Relaxed structures from a DFT study of one Rh atom on free-standing monolayer 1H-MoS2 with O in place of both S atoms of one column

They can include metastable forms and reference structures, such as a clean host or a free molecule. Learned potentials proposed many of the starting structures, and made any amorphous part.

A slab (Mo27O2RhS52, net moment 3 μB), relaxed in r2SCAN+rVV10:
82
Lattice="14.2758 8.2421 0 -14.2758 8.2421 0 0 0 17" pbc="T T F"
S -4.747 2.74 6.398
S -1.566 2.665 6.423
S 1.561 2.676 6.381
S 4.746 2.74 6.368
S -9.54 5.507 6.376
S -6.35 5.491 6.381
S -3.169 5.466 6.384
S -0.004 5.477 6.368
S 3.165 5.472 6.369
S 6.348 5.498 6.369
S 9.53 5.506 6.368
S -7.956 8.243 6.373
S -4.761 8.239 6.371
S -1.588 8.237 6.369
S 1.585 8.242 6.366
S 4.759 8.245 6.371
S -11.179 8.258 6.381
S 7.957 8.253 6.384
S 11.185 8.265 6.423
S -6.346 10.99 6.366
S -3.157 11.007 6.369
S -0.001 11.002 6.368
S 3.158 11.009 6.372
S 6.345 10.995 6.381
S -1.538 13.793 6.381
S 1.534 13.793 6.381
O -0.013 0.007 6.814
Mo 1.476 0.857 7.942
Mo 3.16 3.635 7.928
Mo -6.345 3.663 7.944
Mo 0.009 3.653 7.938
Mo 6.34 3.661 7.921
Mo -11.135 6.428 7.932
Mo -7.947 6.415 7.931
Mo -4.758 6.407 7.931
Mo -1.584 6.402 7.929
Mo 1.583 6.403 7.92
Mo 4.753 6.404 7.922
Mo 7.938 6.412 7.929
Mo -9.55 9.16 7.929
Mo -6.356 9.158 7.922
Mo -3.171 9.165 7.922
Mo -0.001 9.162 7.921
Mo 3.166 9.166 7.922
Mo 6.348 9.158 7.931
Mo -4.755 11.911 7.92
Mo -1.569 11.929 7.928
Mo 1.568 11.931 7.929
Mo 4.746 11.915 7.931
Mo -3.16 14.649 7.938
Mo -0.005 14.776 7.942
Mo -1.475 0.851 7.978
Mo -3.164 3.642 7.957
Mo 9.54 9.16 7.957
O -14.264 8.235 9.164
S -4.755 2.745 9.511
S 1.569 2.691 9.487
S 4.753 2.745 9.482
S -9.539 5.506 9.486
S -6.352 5.503 9.489
S -3.171 5.495 9.493
S 0.007 5.498 9.487
S 3.165 5.479 9.475
S 6.342 5.494 9.477
S -7.951 8.249 9.481
S -4.761 8.249 9.477
S -1.587 8.244 9.477
S 1.585 8.241 9.475
S 4.751 8.24 9.477
S 7.931 8.24 9.493
S -11.166 8.258 9.485
S -6.346 10.99 9.475
S -3.163 11.003 9.476
S -0.001 10.994 9.482
S 3.156 11.002 9.481
S 6.334 10.991 9.489
S -4.758 13.728 9.487
S -1.546 13.779 9.487
S 1.54 13.782 9.485
S -1.533 2.808 9.585
S 11.077 8.165 9.586
Rh -1.428 0.825 10.634

A slab (Mo27O2RhS52, net moment 3 μB), relaxed in r2SCAN+rVV10:
82
Lattice="14.2758 8.2421 0 -14.2758 8.2421 0 0 0 17" pbc="T T F"
S 1.564 2.683 6.332
S 4.751 2.744 6.326
S -9.536 5.505 6.328
S -6.345 5.493 6.335
S -3.166 5.464 6.344
S -0.005 5.473 6.332
S 3.162 5.477 6.328
S 6.347 5.497 6.338
S -7.95 8.246 6.329
S -4.753 8.244 6.344
S -1.592 8.241 6.344
S 1.581 8.242 6.334
S 4.759 8.247 6.338
S -11.171 8.259 6.33
S -6.339 10.994 6.342
S 3.15 11.01 6.338
S 6.342 10.99 6.339
S 1.53 13.796 6.344
S -1.565 2.664 6.352
S 9.551 5.516 6.393
S 7.956 8.248 6.357
S 11.174 8.229 6.408
S -3.157 11.015 6.365
S -0.013 11.008 6.351
S 9.527 10.969 6.353
S -1.559 13.804 6.404
O 0.008 0.009 6.732
Mo -1.433 0.847 7.919
Mo 1.48 0.856 7.893
Mo -3.157 3.628 7.906
Mo 0.004 3.634 7.89
Mo 3.158 3.636 7.882
Mo -6.346 3.664 7.895
Mo 6.335 3.659 7.891
Mo -11.125 6.43 7.885
Mo -7.944 6.414 7.884
Mo -4.756 6.401 7.893
Mo -1.584 6.395 7.893
Mo 1.58 6.398 7.884
Mo 4.746 6.404 7.886
Mo 7.919 6.414 7.912
Mo -9.549 9.161 7.882
Mo -6.357 9.154 7.89
Mo -3.17 9.163 7.906
Mo 0 9.158 7.895
Mo 3.164 9.166 7.888
Mo 6.346 9.16 7.9
Mo 9.532 9.156 7.928
Mo -4.765 11.903 7.92
Mo -1.57 11.926 7.93
Mo 1.566 11.936 7.9
Mo 4.746 11.917 7.888
Mo 0.023 14.815 7.912
Mo -3.155 14.659 7.956
O -14.241 8.258 9.085
S 1.573 2.688 9.442
S 4.744 2.74 9.441
S -9.533 5.508 9.441
S -6.354 5.501 9.444
S -3.166 5.475 9.449
S 0.003 5.475 9.444
S 3.159 5.474 9.437
S -7.957 8.243 9.438
S -4.765 8.237 9.448
S 1.587 8.233 9.443
S 4.748 8.242 9.443
S -11.162 8.26 9.44
S 3.159 11.006 9.444
S 6.334 10.998 9.447
S -1.547 2.696 9.457
S -4.762 2.757 9.462
S 6.318 5.49 9.452
S 9.415 5.45 9.542
S -1.584 8.232 9.451
S 7.93 8.244 9.468
S 11.189 8.34 9.541
S -6.366 10.973 9.455
S -3.167 10.998 9.471
S 0.013 10.984 9.462
S -1.434 13.764 9.542
S 1.565 13.795 9.452
Rh -3.162 14.635 10.674

A slab (Mo27O2RhS52, net moment 3 μB), relaxed in r2SCAN+rVV10:
82
Lattice="14.2758 8.2421 0 -14.2758 8.2421 0 0 0 17" pbc="T T F"
S -1.574 2.682 6.281
S 1.571 2.682 6.281
S -9.542 5.509 6.273
S -6.352 5.502 6.271
S -3.169 5.48 6.274
S -0.001 5.469 6.282
S 3.167 5.48 6.274
S 6.35 5.502 6.27
S 9.54 5.509 6.273
S -4.755 8.247 6.275
S -1.583 8.234 6.283
S 1.581 8.234 6.283
S 4.752 8.247 6.275
S -11.171 8.257 6.274
S -7.949 8.25 6.27
S 7.947 8.25 6.27
S 11.168 8.258 6.274
S -9.513 10.987 6.263
S -6.333 10.996 6.27
S -3.151 11.007 6.28
S -0.001 10.999 6.283
S 3.149 11.007 6.28
S 6.331 10.996 6.271
S 9.511 10.987 6.263
S -1.532 13.794 6.288
S 1.53 13.794 6.288
O -0.001 0 6.692
Mo -3.179 3.64 7.817
Mo -0.001 3.632 7.826
Mo 3.177 3.64 7.817
Mo 6.351 3.665 7.822
Mo -11.132 6.429 7.831
Mo -7.946 6.419 7.825
Mo -4.758 6.409 7.826
Mo -1.583 6.393 7.837
Mo 1.58 6.393 7.837
Mo 4.756 6.409 7.826
Mo 7.944 6.419 7.825
Mo 11.13 6.429 7.831
Mo -12.795 9.093 7.827
Mo 12.792 9.093 7.827
Mo -9.543 9.164 7.825
Mo -6.35 9.162 7.825
Mo -3.167 9.165 7.833
Mo -0.001 9.159 7.838
Mo 3.164 9.165 7.833
Mo 6.348 9.162 7.825
Mo 9.541 9.164 7.825
Mo -4.745 11.918 7.829
Mo -1.567 11.934 7.839
Mo 1.565 11.934 7.839
Mo 4.743 11.918 7.829
Mo 7.923 11.908 7.822
Mo -0.001 14.789 7.849
O -0.001 0.015 9.043
S -1.571 2.668 9.412
S 1.569 2.668 9.411
S 4.762 2.748 9.379
S -9.535 5.51 9.384
S -6.353 5.5 9.377
S -3.176 5.473 9.381
S -0.001 5.459 9.399
S 3.174 5.473 9.381
S 6.351 5.499 9.377
S 9.533 5.51 9.384
S -4.761 8.244 9.381
S -1.587 8.234 9.39
S 1.585 8.234 9.39
S 4.759 8.244 9.381
S -11.162 8.26 9.38
S -7.949 8.251 9.379
S 7.946 8.251 9.379
S 11.159 8.26 9.38
S -6.339 10.995 9.38
S -3.16 11.006 9.387
S -0.001 10.998 9.396
S 3.158 11.006 9.387
S 6.336 10.995 9.38
S 9.512 10.991 9.379
S -1.545 13.792 9.392
S 1.543 13.792 9.392
Rh -0.001 1.678 10.737

A slab (Mo27O2RhS52, net moment 3 μB), relaxed in r2SCAN+rVV10:
82
Lattice="14.2758 8.2421 0 -14.2758 8.2421 0 0 0 17" pbc="T T F"
S 1.589 3.067 6.836
S 4.706 2.744 6.946
S -1.553 2.788 6.943
S -6.357 5.423 6.94
S -3.2 5.47 6.939
S 6.342 5.478 6.941
S -0.034 5.614 6.929
S 3.199 5.599 6.933
S -4.873 8.152 6.936
S -1.656 8.227 6.941
S 4.81 8.248 6.937
S 8.016 8.205 6.949
S 1.589 8.265 6.94
S -3.364 10.817 6.901
S -6.442 10.925 6.939
S 3.195 10.939 6.926
S 6.386 10.929 6.939
S 9.562 10.926 6.947
S -1.81 13.461 6.902
S 4.828 13.634 6.878
S -4.802 13.667 6.949
S 1.579 13.69 6.932
S -11.309 8.231 7.01
S -8.04 8.198 6.95
S 11.303 8.192 6.982
S -0.06 10.905 6.963
O 0.168 0.448 7.305
Mo -1.377 1.003 8.5
Mo 1.536 1.471 8.5
Mo 6.291 3.641 8.5
Mo -3.161 3.652 8.5
Mo 0 3.83 8.5
Mo 3.174 3.796 8.5
Mo -7.95 6.339 8.5
Mo -4.804 6.345 8.5
Mo -1.638 6.431 8.5
Mo 4.788 6.444 8.5
Mo 7.933 6.372 8.5
Mo 1.586 6.47 8.5
Mo -6.445 9.092 8.5
Mo -3.303 9.058 8.5
Mo -0.037 9.112 8.5
Mo 3.207 9.144 8.5
Mo 6.409 9.121 8.5
Mo 9.628 9.1 8.5
Mo -9.612 9.156 8.5
Mo -1.837 11.655 8.5
Mo -4.858 11.806 8.5
Mo 1.627 11.798 8.5
Mo 4.792 11.844 8.5
Mo 7.956 11.84 8.5
Rh -0.259 13.733 8.5
Mo -3.187 14.539 8.5
Mo 3.352 14.474 8.5
Mo 1.097 15.616 8.5
O 0.168 0.448 9.695
S -11.309 8.231 9.991
S 11.303 8.192 10.018
S -0.06 10.905 10.035
S 4.706 2.744 10.054
S -1.553 2.788 10.057
S -6.357 5.423 10.06
S -3.2 5.47 10.061
S 6.342 5.479 10.058
S -0.033 5.614 10.071
S 3.199 5.599 10.066
S -8.04 8.198 10.05
S -4.872 8.152 10.064
S -1.655 8.227 10.059
S 4.81 8.248 10.062
S 8.016 8.205 10.051
S 1.589 8.265 10.059
S -3.364 10.817 10.099
S -6.442 10.925 10.061
S 3.194 10.939 10.073
S 6.386 10.929 10.06
S 9.561 10.926 10.053
S -1.81 13.461 10.098
S 4.828 13.634 10.122
S -4.802 13.667 10.05
S 1.579 13.69 10.067
S 1.589 3.067 10.164

A slab (Mo27O2RhS52, net moment 3 μB), relaxed in r2SCAN+rVV10:
82
Lattice="14.2758 8.2421 0 -14.2758 8.2421 0 0 0 17" pbc="T T F"
S -2.177 13.562 6.695
S 2.175 13.562 6.695
S -0.001 10.937 6.948
S -3.33 10.877 7.03
S 3.328 10.877 7.031
S -9.376 5.495 7.134
S 9.374 5.495 7.134
S -1.615 8.198 7.093
S 1.612 8.198 7.093
S -11.164 8.303 7.143
S 11.162 8.303 7.143
Rh -0.001 13.708 7.052
S -1.573 2.733 7.167
S 1.571 2.733 7.167
S -4.742 2.751 7.179
S 4.739 2.751 7.179
S -6.318 5.481 7.183
S -3.176 5.474 7.167
S -0.001 5.473 7.151
S 3.174 5.474 7.167
S 6.316 5.481 7.184
S -7.953 8.244 7.177
S -4.807 8.2 7.157
S 4.805 8.2 7.157
S 7.951 8.244 7.177
S -6.412 10.967 7.156
S 6.41 10.967 7.156
O -0.001 0.138 7.593
Mo -1.712 11.88 8.43
Mo 1.71 11.88 8.43
Mo -11.052 6.416 8.602
Mo 11.049 6.416 8.602
Mo -0.001 9.155 8.585
Mo -1.486 0.929 8.724
Mo 1.484 0.929 8.724
Mo -6.324 3.655 8.742
Mo -3.158 3.656 8.736
Mo -0.001 3.659 8.729
Mo 3.156 3.656 8.736
Mo 6.322 3.655 8.742
Mo -7.898 6.411 8.737
Mo -4.75 6.396 8.735
Mo -1.584 6.407 8.696
Mo 1.582 6.407 8.696
Mo 4.748 6.396 8.735
Mo 7.896 6.411 8.737
Mo -3.195 9.137 8.66
Mo 3.193 9.137 8.66
Mo -9.553 9.165 8.724
Mo -6.368 9.151 8.727
Mo 6.366 9.151 8.727
Mo 9.55 9.165 8.724
Mo -4.802 11.883 8.669
Mo 4.799 11.883 8.669
Mo -0.001 14.978 8.824
O -0.001 0.193 9.95
S -0.001 11.081 9.986
S -1.593 13.73 10.081
S 1.591 13.73 10.082
S -11.172 8.219 10.231
S 11.17 8.219 10.231
S -1.559 8.284 10.2
S 1.557 8.284 10.2
S -3.137 11.01 10.156
S 3.135 11.01 10.156
S -4.744 13.733 10.226
S 4.741 13.733 10.226
S -4.737 2.737 10.296
S -1.574 2.725 10.295
S 1.572 2.725 10.295
S 4.735 2.736 10.295
S -6.329 5.488 10.305
S -3.147 5.5 10.284
S -0.001 5.51 10.267
S 3.145 5.5 10.284
S 6.327 5.488 10.305
S -7.957 8.248 10.289
S 7.955 8.248 10.289
S -4.748 8.25 10.266
S 4.745 8.25 10.266
S -6.343 10.986 10.277
S 6.34 10.986 10.277

A slab (Mo27O2RhS52, net moment 3 μB), relaxed in r2SCAN+rVV10:
82
Lattice="14.2758 8.2421 0 -14.2758 8.2421 0 0 0 17" pbc="T T F"
S 1.767 2.402 6.913
S -1.594 2.58 6.937
S -6.268 5.453 6.947
S 6.288 5.455 6.946
S 9.487 5.508 6.935
S -0.08 5.859 6.887
S -10.99 8.084 6.917
S -7.87 8.188 6.94
S 7.904 8.18 6.938
S 11.141 8.188 6.941
S 1.585 8.362 6.943
S -1.607 8.595 6.855
S -9.48 10.91 6.942
S 6.347 10.929 6.941
S 9.428 10.864 6.872
S -6.343 10.976 6.942
S 3.192 11.015 6.939
S -3.192 11.122 6.935
S 0.03 11.132 6.928
S 4.845 13.67 6.931
S -1.542 13.804 6.933
S 1.603 13.778 6.935
S 3.065 5.403 6.976
S -3.038 5.456 7.015
S -4.726 8.246 6.95
S 4.728 8.194 6.95
O 0.041 16.365 7.335
Rh 0.226 2.71 8.499
Mo -3.384 3.433 8.5
Mo 3.195 3.503 8.499
Mo -1.167 4.559 8.499
Mo 4.69 6.349 8.5
Mo -7.861 6.355 8.5
Mo -4.703 6.4 8.5
Mo 7.889 6.374 8.5
Mo 1.546 6.544 8.5
Mo -1.575 6.959 8.5
Mo -12.595 8.824 8.499
Mo 12.788 8.939 8.499
Mo -9.458 9.067 8.5
Mo -6.315 9.14 8.5
Mo 6.332 9.1 8.5
Mo 9.498 9.084 8.5
Mo 3.178 9.198 8.5
Mo -3.192 9.319 8.5
Mo -0.002 9.352 8.5
Mo 7.937 11.837 8.5
Mo -7.935 11.863 8.5
Mo 4.795 11.869 8.5
Mo -4.784 11.951 8.5
Mo -1.569 11.999 8.5
Mo 1.615 11.969 8.5
Mo -3.177 14.637 8.5
Mo 3.269 14.563 8.5
Mo 0.031 14.729 8.5
O 0.041 16.366 9.664
S 3.065 5.403 10.023
S -3.038 5.456 9.985
S -4.726 8.246 10.05
S 4.728 8.194 10.049
S 1.767 2.402 10.086
S -1.594 2.58 10.062
S -6.269 5.453 10.052
S 6.288 5.455 10.053
S 9.487 5.508 10.065
S -0.079 5.858 10.113
S -10.991 8.084 10.082
S -7.87 8.188 10.06
S 7.904 8.18 10.061
S 11.141 8.188 10.059
S 1.585 8.362 10.057
S -1.607 8.595 10.145
S -9.48 10.91 10.057
S 6.347 10.929 10.059
S 9.428 10.864 10.127
S -6.343 10.976 10.057
S 3.192 11.015 10.061
S -3.192 11.122 10.065
S 0.03 11.132 10.072
S 4.845 13.67 10.069
S -1.542 13.805 10.067
S 1.603 13.778 10.064

A slab (Mo27O2RhS52, net moment 3 μB), relaxed in r2SCAN+rVV10:
82
Lattice="14.2758 8.2421 0 -14.2758 8.2421 0 0 0 17" pbc="T T F"
S 1.989 2.396 6.484
S -9.458 5.469 6.943
S 3.118 5.498 6.917
S 6.35 5.471 6.902
S -11.028 8.126 6.867
S 4.748 8.227 6.925
S 7.931 8.23 6.933
S -9.387 10.929 6.866
S -6.288 10.941 6.942
S 0.005 11.017 6.941
S 3.166 11.008 6.929
S -4.744 13.738 6.913
S -1.53 13.798 6.913
S 1.566 13.782 6.906
S -6.263 5.479 7.046
S -7.854 8.187 6.954
S -4.705 8.176 7.049
S 1.56 8.248 6.991
S -1.589 8.281 7.019
S 11.157 8.271 6.979
S -3.146 11.006 6.96
S 6.35 10.977 6.963
S 9.491 10.968 7.002
S -1.67 2.67 7.098
S -3.091 5.439 7.218
S -0.065 5.531 7.191
O 14.256 8.233 7.266
Rh 0.415 3.311 7.877
Mo 3.215 3.556 8.327
Mo -12.721 9.034 8.298
Mo -9.479 9.116 8.447
Mo 0.024 14.805 8.449
Mo -7.906 6.387 8.543
Mo 4.75 6.368 8.458
Mo 7.926 6.39 8.469
Mo -6.317 9.137 8.541
Mo 6.332 9.124 8.494
Mo 9.48 9.123 8.533
Mo 3.178 9.181 8.489
Mo -7.892 11.881 8.463
Mo -4.741 11.924 8.491
Mo 4.752 11.897 8.5
Mo -1.554 11.967 8.493
Mo 1.579 11.954 8.481
Mo -3.152 14.648 8.472
Mo 3.194 14.622 8.468
Mo 1.595 6.459 8.594
Mo 12.798 9.055 8.557
Mo -3.159 9.221 8.572
Mo -0.004 9.238 8.552
Mo 7.9 11.865 8.569
Mo -3.329 3.486 8.728
Mo -4.722 6.38 8.657
Mo -1.556 6.643 8.755
Mo -0.851 4.165 9.528
O -14.22 8.263 9.595
S 1.556 2.652 9.812
S 3.182 5.385 9.993
S 6.337 5.466 10.019
S 9.523 5.507 10.033
S -11.154 8.247 9.952
S 4.745 8.195 10.031
S 11.119 8.166 10.045
S -9.518 10.961 9.968
S 3.155 11.019 10.045
S -1.512 13.826 10.024
S 1.555 13.815 10.021
S -6.365 5.463 10.146
S -7.941 8.238 10.072
S 7.894 8.178 10.058
S -4.747 8.272 10.143
S 1.638 8.344 10.082
S 6.282 10.94 10.075
S -6.328 11.001 10.054
S -3.155 11.094 10.072
S 0.021 11.089 10.071
S 4.747 13.723 10.064
S -3.1 5.429 10.242
S -1.592 8.491 10.213
S 9.333 10.861 10.199
S -1.928 2.378 10.464
S 0.071 6.006 10.516
